Relaxed structures from a DFT study of the etch step (*O)2SiF(OH) + HF(g) → (*O)2SiF2 + H2O(g) (HF replacing OH) on α-quartz SiO2(0001) with 9.7 geminal silanols per nm²

They can include metastable forms, forms that only their symmetry keeps from distorting, and reference structures, such as a clean host or a free molecule. Many lattices were held, and may come from another functional. Learned potentials proposed many of the starting structures, and made any amorphous part.

A slab (2 F, 28 H, 83 O and 35 Si atoms), relaxed in r2SCAN+rVV10 with the first 56 atoms held:
148
Lattice="12.8783 0 0 -6.4392 11.153 0 0 0 25" pbc="T T F"
O 4.898 0.035 6
H 0.004 0.703 6.009
O 0.299 1.628 6
H 8.283 2.296 6.009
O 8.578 3.221 6
H 3.683 3.89 6.009
O 3.978 4.815 6
H -0.916 5.483 6.009
O -0.621 6.408 6
H 7.363 7.076 6.009
O 7.658 8.001 6
H 2.764 8.669 6.009
O 3.058 9.595 6
H -1.836 10.263 6.009
H 6.634 0.006 6.192
H 2.035 1.599 6.192
H 10.314 3.192 6.192
H 5.714 4.786 6.192
H 1.115 6.379 6.192
H -3.484 7.972 6.192
H 4.794 9.565 6.192
O 7.541 0.274 6.441
O 2.942 1.867 6.441
O -1.658 3.46 6.441
O 6.621 5.053 6.441
O 2.022 6.647 6.441
O -2.578 8.24 6.441
O 5.701 9.833 6.441
Si 4.106 0.968 7.098
Si -0.493 2.562 7.098
Si 7.786 4.155 7.098
Si 3.187 5.748 7.098
Si -1.413 7.341 7.098
Si 6.866 8.935 7.098
Si 2.267 10.528 7.098
O 9.677 0.513 7.697
O 5.077 2.107 7.697
O 0.478 3.7 7.697
O 8.757 5.293 7.697
O 4.157 6.887 7.697
O -0.442 8.48 7.697
O -5.042 10.073 7.697
O -0.869 1.538 8.291
O 7.41 3.131 8.291
O 2.81 4.724 8.291
O -1.789 6.317 8.291
O 6.49 7.911 8.291
O 1.891 9.504 8.291
O -2.709 11.097 8.291
Si 10.744 0.739 8.89
Si 6.144 2.333 8.89
Si 1.545 3.926 8.89
Si -3.054 5.519 8.89
Si 5.225 7.113 8.89
Si 0.625 8.706 8.89
Si -3.974 10.299 8.89
O 6.674 0.913 9.442
O 2.022 2.517 9.513
O 10.293 4.105 9.502
O 5.669 5.673 9.46
O 1.069 7.279 9.486
O -3.508 8.878 9.481
O 4.807 10.481 9.491
O 10.057 1.564 10.089
O 5.455 3.143 10.102
O 0.847 4.764 10.091
O 9.137 6.368 10.09
O 4.582 7.957 10.111
O -0.052 9.535 10.093
O -4.655 11.135 10.096
Si -0.084 11.045 10.649
Si 1.731 1.471 10.716
Si 10.001 3.052 10.696
Si 5.394 4.649 10.676
Si 0.809 6.253 10.705
Si -3.78 7.862 10.707
Si 4.554 9.457 10.718
O 4.874 0.149 11.218
O 8.513 3.22 11.311
O 0.264 1.68 11.363
O 3.938 4.838 11.351
O -0.615 6.463 11.449
O 7.68 8.102 11.436
O 3.084 9.675 11.362
O 7.452 0.096 11.816
O -1.759 3.278 11.845
O 6.541 4.903 11.784
O 1.968 6.507 11.801
O -2.614 8.107 11.804
O 2.85 1.677 11.871
O 5.683 9.702 11.854
Si 4.165 0.928 12.437
Si 7.825 4.172 12.417
Si -0.453 2.584 12.498
Si 3.25 5.796 12.459
Si -1.358 7.417 12.523
Si 2.34 10.598 12.462
Si 6.969 9.028 12.576
O 8.958 5.228 12.876
O 9.783 0.594 12.969
O 5.212 1.999 13.05
O 0.612 3.69 13.005
O 4.338 6.868 12.956
O -0.334 8.519 13.1
O -4.857 10.05 13.209
O -2.647 11.034 13.59
O 7.358 3.388 13.747
O -0.89 1.74 13.8
O 2.778 4.989 13.777
O -1.905 6.616 13.83
O 6.461 8.113 13.814
O 1.917 9.73 13.761
Si -3.1 5.598 14.213
Si 10.703 0.878 14.284
Si 6.15 2.451 14.287
Si 1.524 4.101 14.277
Si 5.216 7.207 14.275
Si 0.658 8.893 14.326
Si -3.881 10.477 14.507
O 6.976 1.289 15.048
O 2.28 2.89 15.045
O -2.355 4.41 14.998
O 5.982 5.94 14.955
H -4.211 7.849 15.01
O 4.851 10.73 15.001
H 10.162 3.498 15.144
H 7.737 6.128 15.114
O 8.683 6.425 15.147
O 1.36 7.634 15.06
F 1.508 0.361 15.155
H 6.647 0.386 15.249
H 5.565 5.072 15.158
H 0.945 6.756 15.202
O -3.977 8.853 15.221
H 4.423 9.871 15.154
H 8.861 1.668 15.29
O 9.819 1.862 15.262
H 1.837 2.054 15.261
H 4.266 3.171 15.286
O 5.222 3.366 15.281
H -0.361 4.813 15.261
O 0.59 5.026 15.256
H 3.304 7.826 15.282
O 4.259 8.027 15.31
H -1.107 9.949 15.398
O -0.14 9.866 15.374
F -2.846 10.666 15.872
H -3.505 8.872 16.066

A slab (2 F, 28 H, 83 O and 35 Si atoms), relaxed in r2SCAN+rVV10 with the first 56 atoms held:
148
Lattice="12.8783 0 0 -6.4392 11.153 0 0 0 25" pbc="T T F"
O 4.898 0.035 6
H 0.004 0.703 6.009
O 0.299 1.628 6
H 8.283 2.296 6.009
O 8.578 3.221 6
H 3.683 3.89 6.009
O 3.978 4.815 6
H -0.916 5.483 6.009
O -0.621 6.408 6
H 7.363 7.076 6.009
O 7.658 8.001 6
H 2.764 8.669 6.009
O 3.058 9.595 6
H -1.836 10.263 6.009
H 6.634 0.006 6.192
H 2.035 1.599 6.192
H 10.314 3.192 6.192
H 5.714 4.786 6.192
H 1.115 6.379 6.192
H -3.484 7.972 6.192
H 4.794 9.565 6.192
O 7.541 0.274 6.441
O 2.942 1.867 6.441
O -1.658 3.46 6.441
O 6.621 5.053 6.441
O 2.022 6.647 6.441
O -2.578 8.24 6.441
O 5.701 9.833 6.441
Si 4.106 0.968 7.098
Si -0.493 2.562 7.098
Si 7.786 4.155 7.098
Si 3.187 5.748 7.098
Si -1.413 7.341 7.098
Si 6.866 8.935 7.098
Si 2.267 10.528 7.098
O 9.677 0.513 7.697
O 5.077 2.107 7.697
O 0.478 3.7 7.697
O 8.757 5.293 7.697
O 4.157 6.887 7.697
O -0.442 8.48 7.697
O -5.042 10.073 7.697
O -0.869 1.538 8.291
O 7.41 3.131 8.291
O 2.81 4.724 8.291
O -1.789 6.317 8.291
O 6.49 7.911 8.291
O 1.891 9.504 8.291
O -2.709 11.097 8.291
Si 10.744 0.739 8.89
Si 6.144 2.333 8.89
Si 1.545 3.926 8.89
Si -3.054 5.519 8.89
Si 5.225 7.113 8.89
Si 0.625 8.706 8.89
Si -3.974 10.299 8.89
O 6.641 0.914 9.47
O 2.029 2.51 9.493
O 10.294 4.102 9.495
O 5.697 5.689 9.478
O 1.079 7.287 9.504
O -3.483 8.882 9.475
O 4.79 10.472 9.475
O 10.051 1.568 10.088
O 5.466 3.161 10.1
O 0.855 4.76 10.092
O 9.143 6.366 10.093
O 4.547 7.947 10.098
O -0.062 9.54 10.089
O -4.65 11.129 10.1
Si 1.731 1.473 10.696
Si 10.005 3.059 10.699
Si 5.423 4.661 10.694
Si 0.809 6.248 10.714
Si -3.765 7.863 10.697
Si 4.5 9.447 10.69
Si -0.099 11.037 10.676
O 4.868 0.115 11.299
O 0.265 1.676 11.334
O 8.541 3.265 11.349
O 3.035 9.672 11.332
O 3.965 4.865 11.359
O -0.635 6.446 11.418
O 7.672 8.127 11.374
O 7.445 0.102 11.835
O -1.744 3.275 11.834
O 6.561 4.906 11.817
O 1.956 6.476 11.832
O -2.626 8.1 11.823
O 5.624 9.689 11.827
O 2.85 1.689 11.851
Si 4.18 1.008 12.451
Si -0.442 2.58 12.478
Si 7.857 4.21 12.473
Si 3.26 5.79 12.485
Si -1.357 7.391 12.52
Si 6.909 8.997 12.505
Si 2.335 10.594 12.464
O 9.805 0.568 12.964
O 5.235 2.092 12.997
O 0.629 3.681 12.972
O 8.952 5.282 12.971
O 4.312 6.878 13.016
O -0.29 8.489 13.035
O -4.957 10.13 13.085
O 3.781 0.083 13.726
O -0.847 1.704 13.771
O 7.402 3.371 13.779
O 2.812 4.918 13.775
O -1.85 6.601 13.841
O 6.485 8.088 13.752
O 1.93 9.716 13.764
Si 10.758 0.825 14.263
Si 6.174 2.446 14.275
Si 1.537 4.055 14.257
Si -3.026 5.577 14.297
Si 5.26 7.202 14.305
Si 0.699 8.812 14.277
Si -3.922 10.408 14.266
O -2.145 4.33 14.858
O 6.008 5.915 14.943
F -3.307 9.102 14.908
O 4.966 10.673 14.916
O 6.942 1.204 14.968
O 2.267 2.796 14.987
O 1.419 7.539 14.964
H 10.326 3.479 15.132
H 0.994 6.672 15.145
H 6.552 0.331 15.176
H -0.35 4.762 15.21
H 5.576 5.067 15.17
H 4.556 9.827 15.169
H 8.933 1.602 15.297
O 9.892 1.768 15.292
H 1.77 2.049 15.342
H 4.288 3.13 15.276
O 5.244 3.307 15.312
O 0.612 4.953 15.261
H 7.912 6.106 15.254
H 3.367 7.841 15.285
O -0.148 9.731 15.346
F 1.84 0.079 15.429
O 8.87 6.185 15.434
O 4.32 8.032 15.354
H -1.07 9.477 15.473
H 8.07 7.84 16.461
O 7.322 8.447 16.544
H 6.957 8.286 17.418

A slab (2 F, 28 H, 83 O and 35 Si atoms), relaxed in r2SCAN+rVV10 with the first 56 atoms held:
148
Lattice="12.8783 0 0 -6.4392 11.153 0 0 0 25" pbc="T T F"
O 4.898 0.035 6
H 0.004 0.703 6.009
O 0.299 1.628 6
H 8.283 2.296 6.009
O 8.578 3.221 6
H 3.683 3.89 6.009
O 3.978 4.815 6
H -0.916 5.483 6.009
O -0.621 6.408 6
H 7.363 7.076 6.009
O 7.658 8.001 6
H 2.764 8.669 6.009
O 3.058 9.595 6
H -1.836 10.263 6.009
H 6.634 0.006 6.192
H 2.035 1.599 6.192
H 10.314 3.192 6.192
H 5.714 4.786 6.192
H 1.115 6.379 6.192
H -3.484 7.972 6.192
H 4.794 9.565 6.192
O 7.541 0.274 6.441
O 2.942 1.867 6.441
O -1.658 3.46 6.441
O 6.621 5.053 6.441
O 2.022 6.647 6.441
O -2.578 8.24 6.441
O 5.701 9.833 6.441
Si 4.106 0.968 7.098
Si -0.493 2.562 7.098
Si 7.786 4.155 7.098
Si 3.187 5.748 7.098
Si -1.413 7.341 7.098
Si 6.866 8.935 7.098
Si 2.267 10.528 7.098
O 9.677 0.513 7.697
O 5.077 2.107 7.697
O 0.478 3.7 7.697
O 8.757 5.293 7.697
O 4.157 6.887 7.697
O -0.442 8.48 7.697
O -5.042 10.073 7.697
O -0.869 1.538 8.291
O 7.41 3.131 8.291
O 2.81 4.724 8.291
O -1.789 6.317 8.291
O 6.49 7.911 8.291
O 1.891 9.504 8.291
O -2.709 11.097 8.291
Si 10.744 0.739 8.89
Si 6.144 2.333 8.89
Si 1.545 3.926 8.89
Si -3.054 5.519 8.89
Si 5.225 7.113 8.89
Si 0.625 8.706 8.89
Si -3.974 10.299 8.89
O 6.623 0.908 9.473
O 2.03 2.52 9.516
O 10.293 4.101 9.494
O 5.691 5.687 9.477
O 1.096 7.285 9.48
O -3.496 8.885 9.492
O 4.811 10.471 9.457
O 10.059 1.564 10.092
O 5.464 3.157 10.099
O 0.851 4.77 10.088
O 9.152 6.369 10.098
O 4.537 7.944 10.089
O -0.06 9.533 10.095
O -4.656 11.136 10.092
Si 1.736 1.471 10.713
Si 10.008 3.057 10.698
Si 5.415 4.656 10.689
Si 0.823 6.262 10.701
Si -3.766 7.862 10.715
Si 4.493 9.448 10.665
Si -0.111 11.032 10.684
O 4.86 0.091 11.32
O 8.536 3.25 11.336
O 3.022 9.702 11.269
O 0.269 1.678 11.355
O 3.958 4.846 11.359
O -0.608 6.505 11.412
O 7.668 8.1 11.405
O 7.435 0.111 11.837
O -1.743 3.285 11.834
O 6.557 4.904 11.805
O 1.977 6.496 11.809
O -2.625 8.11 11.84
O 5.598 9.668 11.822
O 2.851 1.662 11.878
Si 2.341 10.602 12.429
Si 4.167 0.959 12.492
Si -0.444 2.588 12.488
Si 7.848 4.194 12.455
Si 3.262 5.792 12.473
Si -1.33 7.431 12.528
Si 6.892 9.004 12.504
O 9.81 0.579 12.929
O 8.95 5.265 12.939
O 5.224 2.036 13.05
O 0.624 3.691 12.988
O 4.347 6.867 12.979
O -4.987 10.155 13.05
O -0.297 8.529 13.099
O 1.984 9.685 13.706
O 3.758 0.016 13.751
O -0.873 1.732 13.787
O 7.388 3.374 13.765
O 2.796 4.959 13.778
O -1.818 6.574 13.81
O 6.471 8.144 13.801
Si 10.717 0.86 14.256
Si 6.174 2.448 14.3
Si 1.537 4.074 14.269
Si -3.056 5.636 14.255
Si 5.241 7.213 14.289
Si 0.745 8.845 14.309
Si -3.987 10.395 14.281
O 4.898 10.709 14.942
O 6.964 1.247 15.028
O 2.292 2.833 14.995
O -2.321 4.407 14.998
O 6.027 5.96 14.957
O 1.441 7.541 14.971
H -3.895 8.149 15.048
O -3.522 9.074 15.086
H 4.46 9.865 15.148
H 6.636 0.338 15.229
O 9.824 1.819 15.242
H 10.171 3.514 15.152
H 5.617 5.097 15.18
H 7.884 6.278 15.211
O 8.832 6.529 15.213
H 0.999 6.686 15.156
F 1.734 0.191 15.339
H 8.868 1.619 15.274
H 1.824 2.047 15.305
H 4.3 3.176 15.298
O 5.256 3.361 15.304
H -0.346 4.783 15.268
O 0.613 4.969 15.277
H 3.337 7.813 15.3
O 4.289 8.032 15.328
O 0.05 9.828 15.4
H -0.603 9.481 16.048
H -2.561 9.021 16.267
F -1.863 8.976 16.94

A slab (2 F, 28 H, 83 O and 35 Si atoms), relaxed in r2SCAN+rVV10 with the first 56 atoms held:
148
Lattice="12.8783 0 0 -6.4392 11.153 0 0 0 25" pbc="T T F"
O 4.898 0.035 6
H 0.004 0.703 6.009
O 0.299 1.628 6
H 8.283 2.296 6.009
O 8.578 3.221 6
H 3.683 3.89 6.009
O 3.978 4.815 6
H -0.916 5.483 6.009
O -0.621 6.408 6
H 7.363 7.076 6.009
O 7.658 8.001 6
H 2.764 8.669 6.009
O 3.058 9.595 6
H -1.836 10.263 6.009
H 6.634 0.006 6.192
H 2.035 1.599 6.192
H 10.314 3.192 6.192
H 5.714 4.786 6.192
H 1.115 6.379 6.192
H -3.484 7.972 6.192
H 4.794 9.565 6.192
O 7.541 0.274 6.441
O 2.942 1.867 6.441
O -1.658 3.46 6.441
O 6.621 5.053 6.441
O 2.022 6.647 6.441
O -2.578 8.24 6.441
O 5.701 9.833 6.441
Si 4.106 0.968 7.098
Si -0.493 2.562 7.098
Si 7.786 4.155 7.098
Si 3.187 5.748 7.098
Si -1.413 7.341 7.098
Si 6.866 8.935 7.098
Si 2.267 10.528 7.098
O 9.677 0.513 7.697
O 5.077 2.107 7.697
O 0.478 3.7 7.697
O 8.757 5.293 7.697
O 4.157 6.887 7.697
O -0.442 8.48 7.697
O -5.042 10.073 7.697
O -0.869 1.538 8.291
O 7.41 3.131 8.291
O 2.81 4.724 8.291
O -1.789 6.317 8.291
O 6.49 7.911 8.291
O 1.891 9.504 8.291
O -2.709 11.097 8.291
Si 10.744 0.739 8.89
Si 6.144 2.333 8.89
Si 1.545 3.926 8.89
Si -3.054 5.519 8.89
Si 5.225 7.113 8.89
Si 0.625 8.706 8.89
Si -3.974 10.299 8.89
O 6.617 0.905 9.473
O 2.034 2.52 9.514
O 10.291 4.104 9.498
O 5.705 5.694 9.482
O 1.118 7.283 9.459
O -3.492 8.888 9.503
O 4.803 10.476 9.474
O 10.052 1.577 10.089
O 5.475 3.165 10.102
O 0.842 4.765 10.081
O 9.148 6.369 10.099
O 4.521 7.942 10.079
O -0.059 9.526 10.098
O -4.662 11.135 10.088
Si 1.732 1.469 10.706
Si 10.008 3.067 10.709
Si 5.426 4.665 10.696
Si 0.816 6.263 10.674
Si -3.782 7.86 10.717
Si 4.469 9.439 10.668
Si -0.119 11.028 10.682
O 4.845 0.073 11.308
O 0.262 1.675 11.341
O 3.961 4.866 11.349
O -0.633 6.533 11.332
O 2.99 9.691 11.259
O 8.56 3.296 11.388
O 7.642 8.101 11.383
O 7.422 0.112 11.839
O -1.732 3.292 11.837
O 6.558 4.914 11.824
O 1.94 6.48 11.811
O 5.558 9.641 11.842
O 2.842 1.655 11.875
O -2.662 8.087 11.871
Si 2.323 10.589 12.427
Si 4.155 0.94 12.481
Si -0.439 2.581 12.483
Si 7.835 4.214 12.512
Si 3.251 5.807 12.459
Si -1.335 7.408 12.496
Si 6.859 8.971 12.504
O 9.811 0.549 12.926
O 5.22 2.003 13.044
O 0.638 3.675 12.985
O 4.291 6.926 12.951
O -5.036 10.143 13.044
O 8.902 5.298 13.06
O -0.314 8.511 13.082
O -1.744 6.474 13.748
O 1.957 9.675 13.704
O -2.708 11.142 13.732
O -0.868 1.712 13.773
O 7.359 3.348 13.783
O 2.813 4.951 13.763
O 6.473 8.08 13.791
Si 10.73 0.83 14.243
Si 6.158 2.403 14.308
Si 1.566 4.055 14.255
Si -2.971 5.574 14.294
Si 5.205 7.186 14.277
Si 0.73 8.812 14.294
Si -4.025 10.389 14.257
O 5.857 5.877 14.924
O 1.431 7.508 14.945
O 4.914 10.691 14.943
O 6.979 1.194 14.999
O 2.324 2.802 14.964
O -2.235 4.321 14.996
H -3.993 8.159 15.006
O -3.57 9.048 15.047
H 10.241 3.427 15.139
H 0.997 6.649 15.132
H 4.499 9.824 15.12
H 6.63 0.307 15.239
H 8.877 1.601 15.248
O 9.835 1.792 15.231
H 5.423 5.038 15.156
F 1.72 0.179 15.334
H 1.846 2.024 15.279
H 4.251 3.052 15.285
O 5.207 3.238 15.341
H -0.312 4.719 15.267
O 0.643 4.924 15.288
H 3.344 7.85 15.305
O 4.292 8.078 15.301
O 9.033 6.448 15.377
O 0.021 9.766 15.409
H -0.599 9.353 16.042
H -2.563 8.821 16.141
H -3.597 6.365 16.303
F -1.889 8.584 16.802

A slab (2 F, 28 H, 83 O and 35 Si atoms), relaxed in r2SCAN+rVV10 with the first 56 atoms held:
148
Lattice="12.8783 0 0 -6.4392 11.153 0 0 0 25" pbc="T T F"
O 4.898 0.035 6
H 0.004 0.703 6.009
O 0.299 1.628 6
H 8.283 2.296 6.009
O 8.578 3.221 6
H 3.683 3.89 6.009
O 3.978 4.815 6
H -0.916 5.483 6.009
O -0.621 6.408 6
H 7.363 7.076 6.009
O 7.658 8.001 6
H 2.764 8.669 6.009
O 3.058 9.595 6
H -1.836 10.263 6.009
H 6.634 0.006 6.192
H 2.035 1.599 6.192
H 10.314 3.192 6.192
H 5.714 4.786 6.192
H 1.115 6.379 6.192
H -3.484 7.972 6.192
H 4.794 9.565 6.192
O 7.541 0.274 6.441
O 2.942 1.867 6.441
O -1.658 3.46 6.441
O 6.621 5.053 6.441
O 2.022 6.647 6.441
O -2.578 8.24 6.441
O 5.701 9.833 6.441
Si 4.106 0.968 7.098
Si -0.493 2.562 7.098
Si 7.786 4.155 7.098
Si 3.187 5.748 7.098
Si -1.413 7.341 7.098
Si 6.866 8.935 7.098
Si 2.267 10.528 7.098
O 9.677 0.513 7.697
O 5.077 2.107 7.697
O 0.478 3.7 7.697
O 8.757 5.293 7.697
O 4.157 6.887 7.697
O -0.442 8.48 7.697
O -5.042 10.073 7.697
O -0.869 1.538 8.291
O 7.41 3.131 8.291
O 2.81 4.724 8.291
O -1.789 6.317 8.291
O 6.49 7.911 8.291
O 1.891 9.504 8.291
O -2.709 11.097 8.291
Si 10.744 0.739 8.89
Si 6.144 2.333 8.89
Si 1.545 3.926 8.89
Si -3.054 5.519 8.89
Si 5.225 7.113 8.89
Si 0.625 8.706 8.89
Si -3.974 10.299 8.89
O 6.624 0.909 9.474
O 2.031 2.52 9.517
O 10.293 4.101 9.494
O 5.691 5.688 9.477
O 1.096 7.285 9.481
O -3.496 8.885 9.493
O 4.812 10.471 9.457
O 10.059 1.564 10.092
O 5.464 3.158 10.099
O 0.851 4.77 10.088
O 9.152 6.369 10.098
O 4.537 7.944 10.089
O -0.06 9.533 10.095
O -4.656 11.136 10.093
Si 1.736 1.47 10.713
Si 10.008 3.057 10.698
Si 5.415 4.657 10.69
Si 0.823 6.262 10.701
Si -3.765 7.862 10.715
Si 4.493 9.448 10.664
Si -0.111 11.032 10.684
O 4.858 0.09 11.318
O 8.537 3.252 11.336
O 3.021 9.703 11.268
O 0.269 1.677 11.355
O 3.957 4.846 11.359
O -0.609 6.504 11.412
O 7.668 8.1 11.404
O 7.434 0.108 11.838
O -1.743 3.284 11.834
O 6.557 4.904 11.806
O 1.976 6.496 11.81
O -2.626 8.108 11.842
O 5.598 9.667 11.822
O 2.851 1.661 11.878
Si 2.341 10.6 12.43
Si 4.167 0.956 12.492
Si -0.444 2.587 12.488
Si 7.848 4.194 12.456
Si 3.261 5.792 12.473
Si -1.33 7.43 12.529
Si 6.892 9.004 12.504
O 9.807 0.579 12.931
O 8.949 5.266 12.942
O 5.224 2.034 13.05
O 0.622 3.691 12.99
O 4.345 6.866 12.98
O -0.296 8.527 13.1
O -4.989 10.155 13.051
O 3.756 0.014 13.75
O 1.987 9.679 13.705
O -0.874 1.731 13.787
O 7.387 3.372 13.765
O 2.795 4.958 13.778
O -1.817 6.573 13.811
O 6.471 8.142 13.801
Si 10.716 0.86 14.256
Si 6.174 2.445 14.299
Si 1.537 4.072 14.269
Si -3.055 5.634 14.257
Si 5.242 7.21 14.289
Si 0.746 8.843 14.31
Si -3.988 10.392 14.282
O 4.896 10.708 14.943
O 6.965 1.246 15.03
O 2.294 2.83 14.993
O -2.318 4.405 14.998
O 6.028 5.957 14.956
O 1.437 7.54 14.976
H -3.889 8.143 15.052
O -3.519 9.07 15.083
H 4.458 9.864 15.147
H 6.641 0.335 15.227
O 9.825 1.818 15.245
H 10.174 3.512 15.152
H 5.618 5.094 15.178
H 7.885 6.276 15.211
O 8.834 6.526 15.218
H 0.995 6.684 15.158
F 1.738 0.184 15.344
H 8.869 1.62 15.276
H 1.827 2.044 15.305
H 4.301 3.174 15.295
O 5.256 3.36 15.303
H -0.346 4.779 15.267
O 0.612 4.964 15.28
H 3.34 7.81 15.303
O 4.292 8.028 15.33
O 0.054 9.831 15.399
H -0.606 9.495 16.045
H -2.566 9.052 16.268
F -1.87 9.037 16.945

A slab (2 F, 26 H, 82 O and 35 Si atoms), relaxed in r2SCAN+rVV10 with the first 56 atoms held:
145
Lattice="12.8783 0 0 -6.4392 11.153 0 0 0 25" pbc="T T F"
O 4.898 0.035 6
H 0.004 0.703 6.009
O 0.299 1.628 6
H 8.283 2.296 6.009
O 8.578 3.221 6
H 3.683 3.89 6.009
O 3.978 4.815 6
H -0.916 5.483 6.009
O -0.621 6.408 6
H 7.363 7.076 6.009
O 7.658 8.001 6
H 2.764 8.669 6.009
O 3.058 9.595 6
H -1.836 10.263 6.009
H 6.634 0.006 6.192
H 2.035 1.599 6.192
H 10.314 3.192 6.192
H 5.714 4.786 6.192
H 1.115 6.379 6.192
H -3.484 7.972 6.192
H 4.794 9.565 6.192
O 7.541 0.274 6.441
O 2.942 1.867 6.441
O -1.658 3.46 6.441
O 6.621 5.053 6.441
O 2.022 6.647 6.441
O -2.578 8.24 6.441
O 5.701 9.833 6.441
Si 4.106 0.968 7.098
Si -0.493 2.562 7.098
Si 7.786 4.155 7.098
Si 3.187 5.748 7.098
Si -1.413 7.341 7.098
Si 6.866 8.935 7.098
Si 2.267 10.528 7.098
O 9.677 0.513 7.697
O 5.077 2.107 7.697
O 0.478 3.7 7.697
O 8.757 5.293 7.697
O 4.157 6.887 7.697
O -0.442 8.48 7.697
O -5.042 10.073 7.697
O -0.869 1.538 8.291
O 7.41 3.131 8.291
O 2.81 4.724 8.291
O -1.789 6.317 8.291
O 6.49 7.911 8.291
O 1.891 9.504 8.291
O -2.709 11.097 8.291
Si 10.744 0.739 8.89
Si 6.144 2.333 8.89
Si 1.545 3.926 8.89
Si -3.054 5.519 8.89
Si 5.225 7.113 8.89
Si 0.625 8.706 8.89
Si -3.974 10.299 8.89
O 6.635 0.909 9.465
O 2.033 2.512 9.492
O 10.293 4.104 9.499
O 5.707 5.693 9.48
O 1.101 7.283 9.476
O -3.502 8.882 9.492
O 4.79 10.478 9.489
O 10.047 1.578 10.085
O 5.479 3.166 10.105
O 0.843 4.754 10.084
O 9.142 6.364 10.096
O 4.54 7.948 10.09
O -0.061 9.533 10.092
O -4.651 11.131 10.097
Si 1.733 1.473 10.693
Si 10.008 3.067 10.71
Si 5.439 4.668 10.701
Si 0.802 6.249 10.681
Si -3.785 7.856 10.709
Si 4.494 9.442 10.696
Si -0.099 11.034 10.674
O 4.865 0.107 11.295
O 0.268 1.673 11.334
O -0.656 6.479 11.337
O 3.026 9.668 11.33
O 8.566 3.3 11.396
O 3.973 4.877 11.352
O 7.65 8.092 11.396
O 7.445 0.107 11.829
O 2.851 1.687 11.849
O -1.727 3.282 11.834
O 6.573 4.921 11.826
O 1.924 6.461 11.821
O -2.652 8.097 11.843
O 5.614 9.668 11.841
Si 4.183 1.008 12.443
Si -0.432 2.579 12.479
Si 7.858 4.234 12.521
Si 3.248 5.805 12.462
Si -1.346 7.396 12.477
Si 6.888 8.963 12.529
Si 2.331 10.593 12.462
O 9.813 0.559 12.959
O 5.238 2.086 12.991
O 0.645 3.676 12.972
O 4.26 6.945 12.961
O -0.287 8.503 12.991
O 8.934 5.31 13.058
O -4.963 10.098 13.086
O 3.777 0.079 13.719
O -0.838 1.697 13.769
O 7.381 3.372 13.8
O 2.824 4.932 13.762
O -1.759 6.548 13.785
O 6.45 8.084 13.798
O 1.919 9.721 13.763
Si 1.563 4.053 14.248
Si 10.76 0.826 14.259
Si 6.165 2.431 14.284
Si -2.948 5.571 14.311
Si 5.187 7.195 14.282
Si 0.684 8.809 14.252
Si -3.924 10.405 14.251
O 6.958 1.181 14.941
O -2.094 4.296 14.854
O 5.822 5.876 14.919
O 1.398 7.532 14.936
F -3.326 9.115 14.943
O 4.945 10.682 14.945
O 2.299 2.784 14.961
H 10.36 3.44 15.101
H 0.976 6.666 15.123
H 4.528 9.816 15.133
H 6.559 0.32 15.176
H -0.323 4.718 15.211
H 5.383 5.045 15.165
H 8.932 1.626 15.273
O 9.892 1.791 15.268
H 1.792 2.054 15.335
H 4.25 3.033 15.278
O 5.203 3.223 15.342
O 0.636 4.925 15.272
H 3.328 7.88 15.302
O 4.278 8.093 15.312
O -0.181 9.707 15.326
F 1.813 0.064 15.413
H -1.115 9.477 15.403
O 9.027 6.249 15.464
H -3.496 6.331 16.351
